Relaxed structures from a DFT study of interstitial N at the (110) twin boundary in MnP-type NiSi

They can include metastable forms and reference structures, such as a clean host or a free molecule. Learned potentials proposed many of the starting structures, and made any amorphous part.

A bicrystal and its third vector (NNi36Si36), relaxed in r2SCAN:
73
Lattice="5.5689 0 0.0025 0 6.1081 0.0072 0.0111 0.0296 25.2494" pbc="T T T"
Ni 5.254 5.517 0.006
Si 4.602 3.297 0.41
Si 3.805 0.889 0.975
Ni 0.382 1.606 1.336
Ni 3.105 4.818 1.301
Si 0.948 5.458 1.93
Si 1.886 3.07 2.241
Ni 5.216 3.751 2.731
Ni 2.451 0.784 2.863
Si 4.656 1.528 3.275
Si 3.712 5.157 3.627
Ni 3.122 2.933 4.207
Ni 0.34 5.916 4.156
Si 0.936 3.653 4.644
Si 1.845 1.228 5.09
Ni 5.222 1.961 5.537
Ni 2.441 5.075 5.567
Si 4.631 5.795 6.051
Si 3.695 3.359 6.486
Ni 0.331 4.078 6.929
Ni 3.127 1.094 6.99
Si 0.924 1.844 7.473
Si 1.82 5.501 7.835
Ni 5.229 0.114 8.301
Ni 2.436 3.246 8.423
Si 4.672 4.009 8.907
Si 3.778 1.566 9.213
Ni 3.135 5.442 9.699
Ni 0.3 2.287 9.769
Si 0.869 6.096 10.27
Si 1.85 3.772 10.674
Ni 2.376 1.556 10.909
Ni 5.266 4.394 11.349
Si 4.453 2.284 11.628
Si 3.437 5.788 11.911
Ni 0.602 0.747 12.453
Ni 3.094 3.758 12.685
N 4.249 0.956 12.814
Si 1.022 2.949 13.094
Si 1.74 5.331 13.698
Ni 2.4 1.453 14.144
Ni 5.23 4.478 14.119
Si 4.679 0.646 14.542
Si 3.678 3.119 15.006
Ni 0.308 2.361 15.449
Ni 3.149 5.395 15.537
Si 0.932 4.617 15.995
Si 1.871 1.001 16.368
Ni 5.259 0.257 16.873
Ni 2.447 3.241 16.937
Si 4.65 2.506 17.388
Si 3.737 4.952 17.792
Ni 3.142 1.088 18.303
Ni 0.359 4.211 18.264
Si 0.944 0.369 18.789
Si 1.868 2.799 19.19
Ni 5.246 2.078 19.683
Ni 2.46 5.067 19.714
Si 4.65 4.34 20.161
Si 3.74 0.656 20.604
Ni 3.146 2.915 21.091
Ni 0.36 6.041 21.056
Si 0.95 2.158 21.622
Si 1.897 4.637 21.978
Ni 5.257 3.892 22.389
Ni 2.455 0.754 22.525
Si 4.691 0.072 23.014
Si 3.755 2.46 23.323
Ni 0.344 1.822 23.949
Ni 3.189 4.716 23.917
Si 1.041 4.001 24.278
Si 1.84 0.301 24.843
Ni 2.49 2.52 25.243
